Relaxed structures: amorphous Sb18Ge16As15Te51

A learned potential made each cell by melting and quenching, and DFT then relaxed it at 0 K.

A cell of the glass, with its volume free (As15Ge16Sb17Te50), relaxed in r2SCAN+rVV10:
98
Lattice="14.7904 0 0 0 14.7904 0 0 0 14.7904" pbc="T T T"
Te 0.523 3.968 0.031
Sb 3.253 9.047 0.138
Ge 14.283 9.27 0.329
Ge 2.891 4.981 0.51
Te 6.418 14.64 0.649
Te 11.129 2.845 0.87
Ge 9.012 14.352 1.057
Ge 1.385 1.603 1.175
Te 12.166 8.532 1.591
Te 5.217 11.198 1.599
Te 9.925 5.304 1.735
Ge 12.674 0.283 1.77
As 3.368 7.01 1.921
Te 1.354 10.2 1.925
Te 9.453 11.972 1.978
Te 7.73 8.042 2.088
Te 5.75 5.865 2.196
Ge 12.782 5.992 2.336
Te 3.875 3.344 2.357
As 9.846 1.327 2.609
Te 7.587 2.781 2.759
Te 2.514 13.592 2.857
Te 13.28 12.759 3.077
Te 14.328 1.837 3.264
Te 0.733 6.613 3.818
Sb 6.511 9.985 3.788
As 4.018 0.341 4.358
Te 4.039 8.932 4.448
Te 7.145 13.676 4.579
Ge 0.469 14.347 4.637
Ge 1.729 4.111 4.652
Te 11.526 6.174 4.82
As 11.622 14.039 4.772
Ge 6.672 1.457 5.061
Sb 11.175 9.823 5.065
Te 13.997 10.11 5.215
As 4.776 13.089 5.587
Te 7.694 6.266 5.687
Ge 13.912 6.213 5.805
Te 9.322 2.036 5.904
Te 2.221 1.445 5.971
Te 3.973 4.908 6.128
Te 10.369 12.314 6.266
Te 13.148 0.338 6.654
Ge 4.637 7.572 6.723
Te 14.686 4.019 6.91
Ge 8.699 4.275 7.118
Ge 14.297 8.304 7.136
As 11.238 8.357 7.295
Te 7.837 10.324 7.271
Te 1.508 12.464 7.643
Sb 8.704 7.726 7.949
Te 2.07 8.087 7.852
Sb 13.542 12.631 7.964
Te 5.225 13.865 8.073
Te 10.94 4.92 8.255
Sb 2.424 5.136 8.509
Sb 8.311 1.004 8.631
Sb 2.519 0.23 8.733
As 7.419 3.541 9.113
Te 4.194 10.247 9.188
Sb 11.319 10.111 9.367
Te 5.076 6.044 9.594
Te 14.024 9.365 9.585
Te 10.87 1.151 9.743
Te 3.857 2.686 9.671
Sb 6.778 11.184 9.808
Te 0.011 1.394 9.917
As 9.173 4.835 10.343
Te 13.666 5.393 10.522
Sb 13.546 13.834 10.667
As 4.508 8.251 10.924
As 3.267 13.897 11.134
Te 10.477 8.103 11.227
Te 7.129 8.661 11.177
Te 6.779 0.873 11.436
Te 1.167 12.327 11.381
Ge 10.246 2.975 11.511
Sb 2.086 3.146 12.001
As 12.931 7.428 12.046
Sb 12.652 3.588 12.511
As 9.059 12.743 12.559
Te 5.048 11.706 12.742
Te 4.149 4.853 12.987
Ge 6.802 13.565 13.043
Ge 8.757 1.757 13.083
Te 3.103 0.723 13.187
Te 7.752 5.351 13.196
Te 0.917 7.739 13.588
As 10.184 14.57 13.717
Te 13.247 11.331 13.849
As 12.209 5.876 13.886
As 9.848 6.599 14.225
Te 14.242 0.356 14.314
Sb 6.614 9.723 14.31
Sb 9.402 10.699 14.257
Sb 0.906 12.696 14.264
Sb 6.79 2.831 14.673

A cell of the glass, with its volume free (As15Ge16Sb19Te52), relaxed in r2SCAN+rVV10:
102
Lattice="14.9577 0 0 0 14.9577 0 0 0 14.9577" pbc="T T T"
Sb 2.625 3.133 0.155
Te 5.336 14.956 0.302
Te 8.927 13.184 0.411
Te 9.978 4.268 0.616
Sb 6.817 7.832 0.587
As 2.574 8.222 0.778
As 6.068 10.464 0.834
As 14.289 7.891 1.172
Te 11.643 8.194 1.224
Te 0.733 1.298 1.339
As 10.771 11.608 1.353
Te 2.502 12.418 1.384
Ge 14.232 5.325 1.508
Ge 3.812 10.186 1.748
Te 11.612 0.856 1.832
Sb 0.002 11.131 1.907
Te 5.862 2.014 2.221
As 8.939 1.329 2.336
Ge 10.909 5.962 2.433
Te 5.376 5.989 2.582
Te 1.621 4.741 2.701
Ge 11.866 13.357 2.725
As 2.993 6.998 2.912
Te 6.423 12.95 2.985
As 9.491 10.963 3.448
As 14.243 13.293 3.389
As 9.528 3.186 3.934
Te 12.85 5.282 3.917
Te 8.904 6.741 3.855
Ge 7.956 14.752 4.036
Sb 6.717 8.944 4.265
Te 11.732 9.71 4.254
Te 4.04 10.041 4.42
Te 4.213 1.383 4.57
Te 0.547 9.741 4.571
Sb 4.14 13.327 4.659
As 7.242 3.328 4.789
Te 10.033 13.191 4.84
Ge 14.426 11.92 5.427
Sb 12.871 0.618 5.696
Sb 5.285 6.823 5.7
Ge 6.923 1.133 5.931
Ge 10.724 2.202 5.897
Te 14.95 2.485 5.999
Ge 10.228 7.942 6.032
Te 8.256 9.74 6.506
Sb 7.58 5.281 6.592
Te 2.585 4.791 6.689
Te 12.235 11.205 6.662
Te 14.149 6.876 6.821
Te 1.345 13.044 6.874
Te 5.582 12.806 7.055
Te 9.258 0.657 7.332
Ge 13.961 4.366 7.604
Te 3.484 1.129 7.7
Te 11.266 4.191 7.656
As 2.882 8.993 7.729
Ge 1.582 6.914 7.915
Ge 5.999 0.269 8.173
Te 12.57 14.683 8.396
Te 4.992 7.644 8.476
Sb 0.43 0.168 8.619
Te 6.5 3.877 8.832
Sb 3.697 3.661 9.004
Ge 9.867 11.355 9.105
Te 10.365 8.666 9.305
Te 14.451 10.222 9.3
Te 7.24 10.955 9.892
Te 14.861 3.891 10.003
Sb 13.007 7.843 10
Sb 11.517 2.668 10.191
Sb 2.041 9.433 10.345
Sb 3.251 12.131 10.272
Te 9.036 1.334 10.459
Te 1.264 6.396 10.502
Te 0.763 13.346 10.911
Sb 7.075 8.021 11.228
Te 10.686 5.219 11.346
Te 5.706 14.13 11.367
Te 11.011 12.467 11.474
Ge 13.748 11.249 12.117
As 4.709 8.997 12.219
Te 2.649 1.757 12.407
Sb 8.201 11.857 12.439
Te 13.611 1.211 12.531
Te 12.426 8.795 12.684
Sb 5.434 1.543 12.896
Te 7.137 5.504 12.921
As 3.961 12.7 12.853
Te 4.397 5.268 13.043
Te 9.09 1.725 13.232
Te 8.702 9.117 13.3
Te 1.116 10.16 13.395
As 5.635 10.93 13.376
As 14.739 7.889 13.644
Te 0.721 4.703 13.741
Te 11.941 5.113 13.792
Sb 11.069 14.586 13.832
Sb 0.76 14.662 13.845
Ge 4.494 7.596 14.244
Te 13.54 12.795 14.71
Ge 13.776 3.007 14.805

A cell of the glass, with its volume free (As15Ge16Sb17Te50), relaxed in r2SCAN+rVV10:
98
Lattice="14.666 0 0 0 14.666 0 0 0 14.666" pbc="T T T"
Te 3.005 9.485 0.04
Te 12.274 4.804 0.073
Sb 12.015 14.232 0.214
Te 2.619 14.096 0.389
Ge 7.778 0.019 0.707
Te 10.596 8.942 0.66
Te 6.701 9.231 1.283
Te 14.282 1.264 1.439
Te 9.914 1.647 1.404
Te 5.78 2.343 1.358
As 9.468 11.367 1.523
Sb 5.077 6.954 1.617
Ge 3.037 2.018 1.678
Ge 13.251 11.108 1.782
As 12.896 8.672 1.879
Te 4.543 12.892 2.444
Ge 8.164 3.932 2.49
Sb 12.963 3.47 2.571
Te 0.539 5.197 2.571
As 11.358 12.379 2.768
Ge 1.987 13.278 2.887
Te 10.244 5.736 3.079
Te 7.991 13.55 3.19
Te 0.701 11.065 3.294
Te 3.057 8.181 3.372
As 6.576 5.777 3.483
Sb 5.697 0.827 3.869
Ge 4.816 10.196 4.223
Te 8.355 9.649 4.338
Ge 8.489 7.023 4.478
Te 12.539 8.616 4.48
Te 1.369 0.527 4.566
Te 3.76 3.048 4.765
Te 8.075 2.375 4.979
Ge 0.542 6.242 5.031
Sb 10.9 10.856 4.991
Te 12.157 1.146 5.149
As 5.037 5.221 5.315
As 3.047 11.445 5.672
As 3.144 7.502 6.009
Sb 10.829 3.491 6.069
As 13.207 5.2 6.209
Te 5.556 8.547 6.36
Ge 6.963 4.23 6.486
Te 13.49 12.236 6.492
Te 0.901 4.103 6.757
Te 1.695 9.554 6.821
Sb 5.484 11.825 6.81
Te 8.708 6.146 6.959
Sb 1.318 13.691 7.001
Te 5.038 14.63 6.969
Te 8.991 13.108 7.157
Sb 11.889 0.083 7.76
As 7.392 0.343 8.152
Te 13.118 6.781 8.286
Te 10.38 9.264 8.253
Ge 1.172 6.363 8.507
Te 14.572 1.065 8.643
Te 10.538 2.515 8.669
Te 6.285 3.288 8.817
Sb 13.249 10.638 8.948
Sb 4.323 5.355 8.977
Te 5.492 10.932 9.481
Sb 9.086 11.433 9.542
Ge 8.27 7.929 9.763
Te 1.059 12.027 9.761
As 6.873 13.848 10.336
As 2.852 3.556 10.398
Te 9.693 5.693 10.489
Te 11.621 12.47 10.5
As 4.46 14.446 10.514
Te 2.35 8.803 10.578
Te 13.539 4.045 10.834
As 1.142 5.293 10.842
Ge 14.316 14.126 10.867
Te 5.538 6.901 11.055
Te 12.672 8.333 11.512
Ge 4.105 12.178 11.462
Sb 7.242 4.718 11.804
Te 7.677 1.241 11.944
Te 8.753 9.23 12.197
Ge 1.918 10.923 12.176
Te 1.574 0.711 12.325
Te 12.014 1.104 12.434
As 4.293 3.631 12.457
Sb 4.954 1.012 12.845
Sb 2.232 7.154 12.846
Ge 10.329 7.07 12.857
Ge 11.386 10.573 12.863
Sb 14.311 2.722 13.331
Te 5.915 12.018 13.388
As 5.417 9.46 13.642
Sb 10.138 3.247 13.731
Te 14.272 7.812 13.703
Te 9.578 12.781 13.921
Te 13.794 11.979 14.032
Te 8.045 5.625 14.379
Te 2.57 3.956 14.457

A cell of the glass, with its volume free (As15Ge16Sb19Te52), relaxed in r2SCAN+rVV10:
102
Lattice="14.9513 0 0 0 14.9513 0 0 0 14.9513" pbc="T T T"
Ge 12.082 3.962 0.134
Sb 8.967 8.455 0.082
Te 11.707 12.183 0.09
Te 12.796 8.237 0.226
As 5.641 12.809 0.262
Ge 3.359 13.787 0.347
Te 11.868 1.3 0.365
As 6.34 7.625 0.401
Sb 8.82 1.104 0.675
Te 2.576 5.418 0.689
Sb 3.233 1.51 0.784
Te 14.373 4.51 1.199
Te 10.015 4.994 1.342
Sb 4.105 8.839 1.416
Te 9.363 12.359 1.563
Te 5.922 1.666 1.813
As 6.373 5.627 1.911
Te 1.865 12.348 1.881
As 4.122 6.32 2.691
Sb 13.588 7.148 2.755
Te 0.804 8.947 2.872
Te 1.727 1.422 3.149
Ge 9.633 2.456 3.215
Te 13.195 13.529 3.223
Te 11.552 9.487 3.484
Te 12.298 2.697 3.689
Te 8.422 7.855 3.716
Ge 5.433 10.613 3.796
Ge 2.454 13.946 3.883
Ge 10.61 12.108 3.958
Te 5.057 13.888 4.012
Te 5.788 7.975 4.54
Te 0.606 5.234 4.706
Te 9.173 0.162 4.82
Te 4.447 3.365 4.889
Sb 14.442 11.773 5.126
Te 8.628 4.136 5.199
Sb 2.22 7.959 5.185
Te 7.857 11.642 5.165
Sb 12.406 0.342 5.328
Te 3.409 10.665 5.652
Te 11.68 6.192 5.901
Ge 8.823 9.328 5.864
As 1.371 13.489 6.084
As 5.893 4.995 6.312
Sb 11.519 9.038 6.285
Te 0.156 0.846 6.35
Te 4.867 0.282 6.555
Ge 9.278 2.045 6.641
Ge 14.191 6.174 6.676
Sb 2.386 3.747 6.883
Te 0.219 8.599 7.149
Te 12.487 12.441 7.085
Sb 5.567 12.564 7.516
As 11.611 2.215 7.552
Te 3.674 6.154 7.708
Te 7.21 8.655 7.835
Sb 9.071 6.254 8.133
Ge 6.278 3.527 8.281
As 7.672 1.519 8.391
Te 14.707 4.634 8.708
Te 4.083 2.314 8.95
Te 11.048 4.208 9.242
Ge 9.173 10.263 9.249
Te 7.855 13.058 9.206
Te 10.988 0.361 9.285
Sb 12.899 10.276 9.268
Te 1.329 0.508 9.65
Ge 1.414 6.587 9.682
Te 10.818 7.867 9.663
Te 0.541 11.573 9.789
Te 4.029 12.461 9.9
Te 7.256 5.127 10.165
Sb 9.09 2.47 10.448
As 14.301 13.923 10.377
Te 3.245 8.909 10.893
Te 11.241 11.99 10.966
Te 14.128 8.125 11.127
Ge 6.295 12.098 11.142
Te 7.599 9.628 11.438
Te 2.146 4.877 11.703
Sb 14.067 2.88 11.835
As 1.005 9.896 11.883
Ge 2.399 0.545 12.06
Te 11.98 0.997 12.446
Te 4.93 1.149 12.415
As 12.326 4.747 12.764
Ge 3.24 7.038 12.779
Te 9.287 6.953 12.759
Te 5.827 6.616 12.971
Te 2.281 13.022 12.973
Ge 6.208 13.814 13.006
Te 8.626 14.723 12.955
As 11.004 10.459 13.118
Sb 14.366 14.058 13.119
As 0.653 1.434 13.605
As 8.566 10.765 13.627
Sb 14.305 6.308 13.76
Te 4.884 10.66 13.963
Sb 8.662 3.631 14.168
As 2.074 7.835 14.781
Sb 5.871 3.884 14.892

A cell of the glass, with its volume free (As15Ge16Sb17Te50), relaxed in r2SCAN+rVV10:
98
Lattice="14.8312 0 0 0 14.8312 0 0 0 14.8312" pbc="T T T"
Ge 13.82 3.731 0.146
Te 9.287 6.243 0.124
Te 8.894 9.797 0.204
Te 1.564 9.979 0.17
Te 8 2.688 0.437
As 6.938 5.186 0.495
As 2.221 13.281 0.657
Te 9.283 14.107 0.673
Te 5.473 11.435 0.801
Sb 1.32 6.743 0.861
Te 13.731 12.303 0.914
Te 11.535 2.998 1.235
Te 5.622 8.041 1.157
Sb 12.796 0.25 1.357
Ge 5.74 2.019 1.468
Te 0.784 4.16 1.977
Sb 11.037 5.654 2.402
Te 5.505 14.472 2.578
Sb 2.168 0.325 2.698
Te 3.442 7.216 2.68
Sb 11.958 9.822 2.749
Ge 6.922 5.209 2.978
Ge 8.116 14.068 3.035
Te 14.357 0.91 3.564
Te 5.177 3.376 3.591
Te 14.332 8.694 3.844
Te 8.246 11.569 3.874
Te 9.166 4.272 3.967
Te 10.013 8.306 4.166
Te 11.882 12.244 4.239
Te 2.287 12.735 4.236
Te 6.322 7.353 4.415
Te 12.961 4.91 4.902
Sb 8.289 1.127 5.096
Te 2.321 4.993 5.213
Sb 2.396 9.487 5.639
Ge 13.328 7.325 5.841
Te 10.966 0.554 5.943
As 13.684 11.838 6.096
Te 5.059 10.265 6.172
Te 3.117 1.415 6.305
Ge 8.424 12.331 6.374
Ge 11.05 3.913 6.544
Ge 1.836 13.963 6.497
Te 6.116 5.625 6.685
Te 6.681 14.248 6.668
Sb 11.114 8.56 6.774
As 14.188 14.151 6.87
Sb 2.923 6.982 7.122
Sb 1.115 3.257 7.165
As 10.044 6.194 7.471
Ge 10.367 13.327 7.535
Te 0.129 7.195 7.934
Te 8.085 10.32 8.019
As 12.143 11.691 8.067
Sb 1.099 10.141 8.182
Te 7.86 2.505 8.414
As 7.816 6.728 8.381
Ge 4.576 10.857 8.645
Te 12.9 4.007 8.65
Te 2.647 12.724 8.706
Ge 4.799 3.115 8.892
As 13.905 13.061 9.103
Sb 10.778 1.537 9.337
Te 2.417 4.543 9.345
Ge 11.283 5.77 9.582
As 9.24 14.141 9.641
Ge 8.001 4.657 9.784
Te 3.132 9.005 9.902
As 6.653 11.538 9.885
Te 0.521 1.151 9.985
Te 12.424 8.066 10.059
Ge 12.93 0.172 10.302
Te 4.269 0.925 10.442
Te 9.85 8.75 11.131
Te 5.726 4.63 11.163
As 9.778 5.091 11.446
Te 10.447 12.682 11.522
Te 6.702 9.542 11.551
Te 14.172 10.754 11.574
As 1.022 6.976 11.763
Sb 1.372 3.044 11.906
Te 10.479 2.624 11.956
Te 14.113 5.016 12.214
Te 3.742 12.462 12.309
Sb 5.983 1.992 12.401
As 12.311 14.359 12.612
Ge 0.021 8.818 13.213
Ge 14.195 12.813 13.233
Sb 11.153 9.996 13.345
As 1.536 14.099 13.269
Te 2.944 6.241 13.386
Sb 4.157 9.848 13.586
Te 14.542 1.401 13.867
Sb 7.839 12.153 13.914
Te 3.97 2.389 14.386
Te 12.705 7.87 14.44
As 4.559 13.731 14.626

A cell of the glass, with its volume free (As15Ge16Sb19Te52), relaxed in r2SCAN+rVV10:
102
Lattice="14.8299 0 0 0 14.8299 0 0 0 14.8299" pbc="T T T"
Te 8.112 5.693 0.047
Te 4.578 9.131 0.299
Te 11.439 3.227 0.53
Sb 5.577 3.631 1.243
As 0.544 8.344 1.181
Te 8.808 9.265 1.174
Te 3.43 1.812 1.336
Ge 12.611 10.355 1.744
Sb 5.467 11.895 1.662
Te 8.919 0.427 1.83
As 0.196 10.682 1.913
Te 11.786 6.299 2.013
Ge 2.874 8.382 2.108
Te 11.575 12.804 2.095
Sb 6.751 7.874 2.443
Sb 9.383 4.737 2.576
Sb 12.777 1.255 2.753
Te 3.348 5.869 2.806
As 3.026 12.041 2.809
Te 0.088 3.178 2.883
Te 6.132 14.311 3.222
Sb 8.728 11.262 3.285
Ge 12.028 8.542 3.371
Te 6.81 2.937 3.7
As 2.959 9.886 4.127
Te 6.327 9.992 4.305
As 0.443 10.108 4.308
As 14.195 7.869 4.438
Te 14.322 14.31 4.361
Te 8.522 6.66 4.48
Te 11.089 2.699 4.67
Te 3.756 13.73 4.668
Sb 13.217 4.57 4.987
Te 10.464 9.792 5.071
Sb 1.288 1.644 5.175
Sb 5.934 5.178 5.258
Sb 2.124 6.036 5.525
Sb 13.238 11.712 6.099
Te 7.629 12.58 6.139
Te 3.492 3.719 6.381
Sb 8.355 0.439 6.596
Te 4.145 7.724 6.565
Te 1.288 12.227 6.643
As 14.613 3.183 6.877
Ge 13.562 7.798 6.871
Te 11.513 6.201 7.027
Te 5.6 0.84 7.21
Sb 12.764 1.302 7.174
Te 11.217 13.245 7.439
Te 7.657 4.532 7.503
Ge 9.392 11.268 7.761
Te 1.868 14.757 7.933
Te 7.506 8.442 7.989
Te 4.639 11.379 8.014
Te 0.626 6.588 8.314
Te 13.159 9.9 8.296
Sb 2.453 9.628 8.547
Ge 6.217 2.767 8.834
Te 11.012 2.667 8.938
Ge 13.504 4.789 9.044
Ge 5.73 6.48 9.016
Ge 9.376 0.518 9.216
Te 14.215 14.806 9.375
Sb 9.815 8.01 9.61
Ge 2.604 2.242 9.707
Te 7.939 12.573 9.693
As 4.379 4.073 9.819
Sb 6.166 10.039 10.136
Ge 3.68 13.169 10.159
As 9.12 5.566 10.516
As 11.471 14.356 10.508
Te 3.914 8.174 10.646
Te 1.498 11.532 10.637
Te 7.546 1.633 10.806
Te 0.486 3.434 10.85
Te 13.083 6.843 10.934
As 11.637 11.906 11.002
As 6.906 6.297 11.362
Ge 9.3 11.629 11.717
Te 3.238 0.864 11.967
As 5.703 4.16 11.954
Te 8.636 9.145 12.019
Sb 1.136 6.051 12.118
Te 5.405 12.29 12.254
Sb 0.773 14.297 12.484
Te 10.855 6.141 12.563
Te 11.291 0.695 12.9
Ge 2.985 10.463 12.879
As 12.781 11.94 13.188
Ge 13.335 3.129 13.326
Te 3.82 5.254 13.45
Sb 9.252 3.473 13.511
Te 0.746 8.922 13.48
Te 8.539 12.79 13.898
Ge 2.186 2.894 14.011
Te 11.834 9.687 14.173
Ge 11.058 13.266 14.351
As 4.525 13.555 14.43
Te 2.068 12.626 14.522
Te 14.725 1.129 14.63
Te 0.18 5.03 14.573
Te 7.332 1.559 14.756
